Relaxed structures from a DFT study of Al(Me-amd)(C2H5)2 adsorbed on Al/Ni-terminated NiAl(110)

They can include metastable forms and reference structures, such as a clean host or a free molecule. Learned potentials proposed many of the starting structures, and made any amorphous part.

A slab (Al57C8H19N2Ni56), relaxed in rev-vdW-DF2 with the first 56 atoms held:
142
Lattice="14.112 0 0 -4.704 11.6418 0 0 0 25" pbc="T T F"
Ni 0 0 6
Ni 7.056 0 6
Al 4.704 0.832 6
Al 11.76 0.832 6
Ni 2.352 1.663 6
Ni 9.408 1.663 6
Al 0 2.495 6
Al 7.056 2.495 6
Ni 4.704 3.326 6
Ni 11.76 3.326 6
Al 2.352 4.158 6
Al 9.408 4.158 6
Ni 0 4.989 6
Ni 7.056 4.989 6
Al -2.352 5.821 6
Al 4.704 5.821 6
Ni 2.352 6.652 6
Ni 9.408 6.652 6
Al 0 7.484 6
Al 7.056 7.484 6
Ni -2.352 8.316 6
Ni 4.704 8.316 6
Al 2.352 9.147 6
Al 9.408 9.147 6
Ni 0 9.979 6
Ni 7.056 9.979 6
Al -2.352 10.81 6
Al 4.704 10.81 6
Ni 3.528 0 8.037
Ni 10.584 0 8.037
Al 1.176 0.832 8.037
Al 8.232 0.832 8.037
Ni 5.88 1.663 8.037
Ni 12.936 1.663 8.037
Al 3.528 2.495 8.037
Al 10.584 2.495 8.037
Ni 1.176 3.326 8.037
Ni 8.232 3.326 8.037
Al -1.176 4.158 8.037
Al 5.88 4.158 8.037
Ni 3.528 4.989 8.037
Ni 10.584 4.989 8.037
Al 1.176 5.821 8.037
Al 8.232 5.821 8.037
Ni -1.176 6.652 8.037
Ni 5.88 6.652 8.037
Al 3.528 7.484 8.037
Al 10.584 7.484 8.037
Ni 1.176 8.316 8.037
Ni 8.232 8.316 8.037
Al -1.176 9.147 8.037
Al 5.88 9.147 8.037
Ni -3.528 9.979 8.037
Ni 3.528 9.979 8.037
Al 1.176 10.81 8.037
Al 8.232 10.81 8.037
Al 11.762 0.833 10.044
Ni 2.349 1.671 10.036
Ni 9.407 1.672 10.031
Ni 4.699 3.331 10.045
Ni 11.768 3.321 10.045
Ni 0.001 4.985 10.041
Ni 7.047 4.985 10.033
Ni 9.415 6.644 10.022
Ni 2.346 6.651 10.036
Ni -2.34 8.32 10.032
Ni 0.002 9.979 10.046
Ni 2.342 11.637 10.028
Al 4.701 0.835 10.073
Al -0.008 2.486 10.092
Al 7.047 2.492 10.066
Al 2.348 4.159 10.072
Al 9.403 4.167 10.071
Al -2.346 5.823 10.067
Al 4.696 5.825 10.062
Al 0 7.481 10.074
Al 7.051 7.481 10.053
Ni 4.723 8.338 10.072
Al 2.349 9.143 10.06
Al 9.416 9.145 10.055
Al -2.345 10.821 10.053
Al 4.712 10.821 10.093
Ni 9.385 11.628 10.071
Ni 7.055 9.985 10.173
Ni 8.248 8.274 11.93
Ni 3.524 0.001 11.993
Ni 10.626 0.104 12.007
Ni 12.856 1.611 12.037
Ni 5.872 1.671 11.996
Ni 1.179 3.337 12
Ni 8.205 3.33 11.986
Ni 3.528 4.992 11.994
Ni 10.592 5.013 11.989
Ni -1.176 6.65 11.999
Ni 5.877 6.663 11.968
Ni 1.172 8.318 11.994
Ni -3.498 9.978 11.955
Ni 3.507 9.977 11.973
Al 1.168 0.844 12.144
Al 10.549 2.555 12.141
Al 3.52 7.482 12.149
Al 8.219 0.828 12.159
Al 3.521 2.495 12.201
Al -1.174 4.155 12.179
Al 5.871 4.172 12.195
Al 1.176 5.825 12.201
Al 8.229 5.817 12.189
Al 10.587 7.492 12.187
Al -1.171 9.145 12.195
Al 1.174 10.817 12.199
Al 5.883 9.197 12.406
Al 8.267 10.748 12.363
Al 11.713 0.79 14.354
N 6.178 9.2 14.39
N 8.068 10.585 14.457
H 4.195 8.581 14.62
H -4.233 11.638 14.669
H 8.853 2.253 14.817
H 10.036 9.892 14.937
H 4.633 11.4 14.918
H -0.272 2.236 14.998
C 7.248 9.624 15.027
H 12.331 3.105 15.132
C 5.154 8.466 15.148
C 9.385 10.764 15.112
H 5.379 7.389 15.208
C 10.015 0.48 15.398
C 12.81 2.136 15.378
C 9.259 1.775 15.726
H 9.906 2.525 16.21
H 5.02 8.884 16.155
H 9.289 10.951 16.189
H 10.352 0.004 16.343
H 8.648 8.689 16.338
H 8.401 1.6 16.397
C 7.62 9.082 16.379
H 6.963 8.267 16.689
C 12.811 1.952 16.904
H 13.355 1.046 17.214
H 7.602 9.867 17.15
H 11.792 1.868 17.312
H -0.816 2.799 17.419

A slab (Al57C8H19N2Ni56), relaxed in rev-vdW-DF2 with the first 56 atoms held:
142
Lattice="14.112 0 0 -4.704 11.6418 0 0 0 25" pbc="T T F"
Ni 0 0 6
Ni 7.056 0 6
Al 4.704 0.832 6
Al 11.76 0.832 6
Ni 2.352 1.663 6
Ni 9.408 1.663 6
Al 0 2.495 6
Al 7.056 2.495 6
Ni 4.704 3.326 6
Ni 11.76 3.326 6
Al 2.352 4.158 6
Al 9.408 4.158 6
Ni 0 4.989 6
Ni 7.056 4.989 6
Al -2.352 5.821 6
Al 4.704 5.821 6
Ni 2.352 6.652 6
Ni 9.408 6.652 6
Al 0 7.484 6
Al 7.056 7.484 6
Ni -2.352 8.316 6
Ni 4.704 8.316 6
Al 2.352 9.147 6
Al 9.408 9.147 6
Ni 0 9.979 6
Ni 7.056 9.979 6
Al -2.352 10.81 6
Al 4.704 10.81 6
Ni 3.528 0 8.037
Ni 10.584 0 8.037
Al 1.176 0.832 8.037
Al 8.232 0.832 8.037
Ni 5.88 1.663 8.037
Ni 12.936 1.663 8.037
Al 3.528 2.495 8.037
Al 10.584 2.495 8.037
Ni 1.176 3.326 8.037
Ni 8.232 3.326 8.037
Al -1.176 4.158 8.037
Al 5.88 4.158 8.037
Ni 3.528 4.989 8.037
Ni 10.584 4.989 8.037
Al 1.176 5.821 8.037
Al 8.232 5.821 8.037
Ni -1.176 6.652 8.037
Ni 5.88 6.652 8.037
Al 3.528 7.484 8.037
Al 10.584 7.484 8.037
Ni 1.176 8.316 8.037
Ni 8.232 8.316 8.037
Al -1.176 9.147 8.037
Al 5.88 9.147 8.037
Ni -3.528 9.979 8.037
Ni 3.528 9.979 8.037
Al 1.176 10.81 8.037
Al 8.232 10.81 8.037
Ni 0.008 0.006 10.036
Ni 2.351 1.661 10.046
Ni 4.695 3.321 10.035
Ni 0.006 4.989 10.037
Ni 7.049 4.995 10.02
Ni 2.351 6.654 10.038
Ni 9.416 6.66 10.031
Ni -2.347 8.312 10.045
Ni 4.699 8.318 10.047
Ni 0.003 9.972 10.037
Ni 7.056 9.976 10.028
Al 4.697 10.806 10.045
Ni 7.076 0.011 10.069
Al 4.699 0.821 10.058
Al 11.756 0.824 10.088
Al 0.002 2.498 10.063
Al 7.048 2.494 10.053
Ni 11.741 3.307 10.072
Al 2.352 4.159 10.073
Al 9.412 4.159 10.054
Al -2.342 5.819 10.058
Al 4.699 5.816 10.068
Al 0.004 7.483 10.072
Al 7.062 7.476 10.07
Al 2.359 9.153 10.088
Al 9.415 9.151 10.067
Al -2.349 10.807 10.074
Ni 9.413 1.657 10.167
Ni 8.211 3.354 11.928
Ni 5.862 1.663 11.964
Ni 12.953 1.662 11.982
Ni 1.184 3.322 11.995
Ni 3.529 4.987 11.998
Ni 10.594 4.983 11.958
Ni -1.175 6.647 11.992
Ni 5.873 6.634 11.989
Ni 1.177 8.307 12.001
Ni 8.261 8.306 11.985
Ni -3.522 9.97 11.998
Ni 3.592 10.008 12.029
Ni 5.843 11.544 11.998
Ni -1.173 11.638 11.995
Al 5.922 9.098 12.141
Al 1.179 0.824 12.201
Al 3.528 2.493 12.196
Al -1.165 4.153 12.155
Al 5.88 4.151 12.191
Al 1.177 5.816 12.201
Al 8.236 5.82 12.181
Al 3.523 7.477 12.171
Al 10.594 7.47 12.194
Al -1.169 9.144 12.201
Al 1.181 10.799 12.153
Al 8.239 10.806 12.174
Al 8.204 0.872 12.354
Al 10.588 2.435 12.424
N 10.167 2.592 14.387
Al 5.008 11.014 14.361
N 8.432 1.027 14.488
H 12.044 3.438 14.742
H 5.244 7.825 14.836
H 2.105 11.36 14.759
H 11.966 0.64 14.878
H 6.371 1.43 14.935
H 10.707 4.592 14.941
C 9.072 2.153 14.975
H 3.115 9.24 14.955
C 11.014 3.547 15.114
C 7.153 0.684 15.152
H 7.344 10.566 15.244
C 4.054 9.586 15.416
C 6.702 11.462 15.354
C 4.952 8.383 15.743
H 7.412 3.125 15.871
C 8.455 2.885 16.134
H 7.276 0.573 16.239
H 11.03 3.331 16.191
H 5.887 8.689 16.238
H 8.971 3.823 16.347
H 4.449 7.66 16.407
H 3.761 10.082 16.363
C 11.175 0.109 16.844
H 10.563 1.015 16.996
H 8.425 2.276 17.049
H 5.947 10.925 17.349
H 12.121 0.275 17.389

A slab (Al57C8H19N2Ni56), relaxed in rev-vdW-DF2 with the first 56 atoms held:
142
Lattice="14.112 0 0 -4.704 11.6418 0 0 0 25" pbc="T T F"
Ni 0 0 6
Ni 7.056 0 6
Al 4.704 0.832 6
Al 11.76 0.832 6
Ni 2.352 1.663 6
Ni 9.408 1.663 6
Al 0 2.495 6
Al 7.056 2.495 6
Ni 4.704 3.326 6
Ni 11.76 3.326 6
Al 2.352 4.158 6
Al 9.408 4.158 6
Ni 0 4.989 6
Ni 7.056 4.989 6
Al -2.352 5.821 6
Al 4.704 5.821 6
Ni 2.352 6.652 6
Ni 9.408 6.652 6
Al 0 7.484 6
Al 7.056 7.484 6
Ni -2.352 8.316 6
Ni 4.704 8.316 6
Al 2.352 9.147 6
Al 9.408 9.147 6
Ni 0 9.979 6
Ni 7.056 9.979 6
Al -2.352 10.81 6
Al 4.704 10.81 6
Ni 3.528 0 8.037
Ni 10.584 0 8.037
Al 1.176 0.832 8.037
Al 8.232 0.832 8.037
Ni 5.88 1.663 8.037
Ni 12.936 1.663 8.037
Al 3.528 2.495 8.037
Al 10.584 2.495 8.037
Ni 1.176 3.326 8.037
Ni 8.232 3.326 8.037
Al -1.176 4.158 8.037
Al 5.88 4.158 8.037
Ni 3.528 4.989 8.037
Ni 10.584 4.989 8.037
Al 1.176 5.821 8.037
Al 8.232 5.821 8.037
Ni -1.176 6.652 8.037
Ni 5.88 6.652 8.037
Al 3.528 7.484 8.037
Al 10.584 7.484 8.037
Ni 1.176 8.316 8.037
Ni 8.232 8.316 8.037
Al -1.176 9.147 8.037
Al 5.88 9.147 8.037
Ni -3.528 9.979 8.037
Ni 3.528 9.979 8.037
Al 1.176 10.81 8.037
Al 8.232 10.81 8.037
Ni 0.008 0.001 10.036
Ni 7.051 0.001 10.043
Ni 2.352 1.664 10.047
Ni 9.405 1.661 10.037
Ni 4.7 3.333 10.036
Ni 11.768 3.32 10.021
Ni 0.011 4.99 10.03
Ni 2.351 6.651 10.042
Al 7.047 7.48 10.045
Ni 4.698 8.314 10.046
Ni -0.001 9.986 10.035
Ni 7.054 9.978 10.028
Al 4.703 0.838 10.072
Al 11.763 0.834 10.068
Al 0.003 2.495 10.075
Al 7.047 2.495 10.058
Al 2.355 4.159 10.075
Al 9.405 4.153 10.053
Ni 7.073 5.006 10.07
Al -2.348 5.826 10.056
Al 4.711 5.826 10.088
Al 0.003 7.492 10.057
Ni -2.377 8.305 10.073
Al 2.346 9.148 10.067
Al 9.4 9.145 10.086
Al -2.349 10.812 10.063
Al 4.696 10.818 10.07
Ni 9.405 6.659 10.165
Ni 10.604 4.962 11.928
Ni 3.526 0.013 11.995
Ni 10.584 0.027 11.988
Ni 5.88 1.67 11.995
Ni 12.934 1.662 11.995
Ni 1.174 3.326 11.998
Ni 8.228 3.313 11.966
Ni 3.52 4.996 12.003
Ni -1.171 6.664 11.957
Ni 5.923 6.703 12.027
Ni 1.168 8.321 11.991
Ni 8.129 8.313 11.997
Ni -3.523 9.992 11.981
Ni 3.505 9.984 11.992
Al 5.845 9.2 12.142
Al 1.173 0.834 12.199
Al 8.229 0.835 12.193
Al 3.531 2.503 12.201
Al 10.584 2.505 12.193
Al -1.171 4.162 12.181
Al 5.871 4.169 12.153
Al 1.168 5.825 12.194
Al 3.515 7.486 12.175
Al -1.178 9.16 12.155
Al 1.164 10.816 12.2
Al 8.229 10.813 12.172
Al 8.26 5.787 12.356
Al 10.532 7.507 12.426
N 10.545 7.048 14.386
Al 7.375 7.73 14.364
N 8.481 5.955 14.49
H -2.128 8.522 14.741
H 6.693 4.885 14.764
H 4.471 9.065 14.839
H 8.148 3.883 14.942
H -1.501 6.87 14.936
H 9.343 9.409 14.877
C 9.759 6.169 14.975
H 5.052 6.574 14.953
C -2.377 7.516 15.112
C 7.718 4.875 15.157
H 7.759 10.078 15.243
C 5.704 7.333 15.417
C 8.38 9.167 15.355
C 4.891 8.594 15.745
H 10.097 4.277 15.875
C 10.236 5.339 16.133
H 7.657 5.03 16.244
H -2.572 7.603 16.189
H 5.505 9.363 16.242
H 11.297 5.497 16.34
H 6.065 6.882 16.363
H 4.037 8.378 16.409
C 8.573 8.854 16.845
H 9.213 7.969 16.998
H 9.66 5.526 17.051
H 7.617 8.646 17.35
H 9.052 9.686 17.388

A slab (Al57C8H19N2Ni56), relaxed in rev-vdW-DF2 with the first 56 atoms held:
142
Lattice="14.112 0 0 -4.704 11.6418 0 0 0 25" pbc="T T F"
Ni 0 0 6
Ni 7.056 0 6
Al 4.704 0.832 6
Al 11.76 0.832 6
Ni 2.352 1.663 6
Ni 9.408 1.663 6
Al 0 2.495 6
Al 7.056 2.495 6
Ni 4.704 3.326 6
Ni 11.76 3.326 6
Al 2.352 4.158 6
Al 9.408 4.158 6
Ni 0 4.989 6
Ni 7.056 4.989 6
Al -2.352 5.821 6
Al 4.704 5.821 6
Ni 2.352 6.652 6
Ni 9.408 6.652 6
Al 0 7.484 6
Al 7.056 7.484 6
Ni -2.352 8.316 6
Ni 4.704 8.316 6
Al 2.352 9.147 6
Al 9.408 9.147 6
Ni 0 9.979 6
Ni 7.056 9.979 6
Al -2.352 10.81 6
Al 4.704 10.81 6
Ni 3.528 0 8.037
Ni 10.584 0 8.037
Al 1.176 0.832 8.037
Al 8.232 0.832 8.037
Ni 5.88 1.663 8.037
Ni 12.936 1.663 8.037
Al 3.528 2.495 8.037
Al 10.584 2.495 8.037
Ni 1.176 3.326 8.037
Ni 8.232 3.326 8.037
Al -1.176 4.158 8.037
Al 5.88 4.158 8.037
Ni 3.528 4.989 8.037
Ni 10.584 4.989 8.037
Al 1.176 5.821 8.037
Al 8.232 5.821 8.037
Ni -1.176 6.652 8.037
Ni 5.88 6.652 8.037
Al 3.528 7.484 8.037
Al 10.584 7.484 8.037
Ni 1.176 8.316 8.037
Ni 8.232 8.316 8.037
Al -1.176 9.147 8.037
Al 5.88 9.147 8.037
Ni -3.528 9.979 8.037
Ni 3.528 9.979 8.037
Al 1.176 10.81 8.037
Al 8.232 10.81 8.037
Ni 7.059 0.012 10.035
Ni 2.335 1.661 10.01
Ni 9.411 1.672 10.04
Al -0.016 2.489 10.047
Ni 11.756 3.326 10.035
Ni 7.048 5.019 10.034
Ni 9.402 6.658 10.045
Ni -2.365 8.312 10.03
Ni 4.708 8.309 10.031
Al 2.357 9.159 10.047
Ni -0.002 9.983 10.028
Ni 7.061 9.979 10.039
Ni 9.406 11.64 10.047
Al 4.701 0.828 10.06
Al 11.759 0.83 10.071
Al 7.064 2.502 10.062
Ni 4.704 3.339 10.063
Al 2.375 4.178 10.139
Al 9.406 4.166 10.064
Ni 0.026 4.997 10.093
Al 4.671 5.811 10.118
Al 11.754 5.814 10.056
Ni 2.337 6.636 10.131
Al -0.005 7.487 10.065
Al 7.051 7.489 10.085
Al 9.404 9.148 10.074
Al -2.356 10.807 10.07
Al 4.713 10.818 10.057
Ni 10.582 0.003 11.993
Ni 5.875 1.67 11.979
Ni 12.934 1.655 11.996
Ni 1.116 3.272 11.959
Ni 8.265 3.33 11.99
Ni 10.578 4.994 11.99
Ni -1.198 6.648 11.961
Ni 5.846 6.643 12.05
Ni 1.177 8.347 11.952
Ni 8.241 8.325 12.006
Ni -3.529 9.976 11.999
Ni 3.532 10.027 11.963
Ni -1.181 11.618 11.991
Al 3.5 2.434 12.08
Al 5.957 4.151 12.113
Al 3.531 7.568 12.138
Al 1.173 0.816 12.202
Al 8.23 0.853 12.194
Al 10.594 2.493 12.2
Al -1.201 4.148 12.175
Al 8.235 5.832 12.192
Al 10.582 7.486 12.196
Al -1.176 9.139 12.175
Al 5.886 9.149 12.172
Al 1.175 10.82 12.191
Al 8.227 10.81 12.202
Ni 3.576 4.958 12.29
Al 1.178 5.839 12.37
N 1.293 5.742 14.349
Al 4.8 6.265 14.339
N 3.4 4.723 14.387
H -0.513 6.801 14.359
H 4.954 3.281 14.471
H 4.893 9.577 14.711
H 2.86 8.11 14.805
H 3.353 2.644 14.904
C 4.021 3.518 14.997
C 2.23 5.104 15.014
C 0.149 6.302 15.083
H 6.786 4.751 15.153
H 7.134 6.464 15.232
C 3.799 7.764 15.271
C 6.357 5.716 15.48
H -0.437 5.519 15.589
C 4.684 8.968 15.608
H 0.477 7.057 15.816
H 5.659 8.671 16.028
H 4.273 3.657 16.057
H 3.493 7.262 16.213
H 4.206 9.649 16.333
C 2.046 4.77 16.471
H 1.652 3.744 16.569
H 2.993 4.819 17.021
H 1.335 5.446 16.952
C 6.121 5.713 16.998
H 5.419 4.923 17.311
H 5.706 6.67 17.352
H 7.054 5.539 17.559
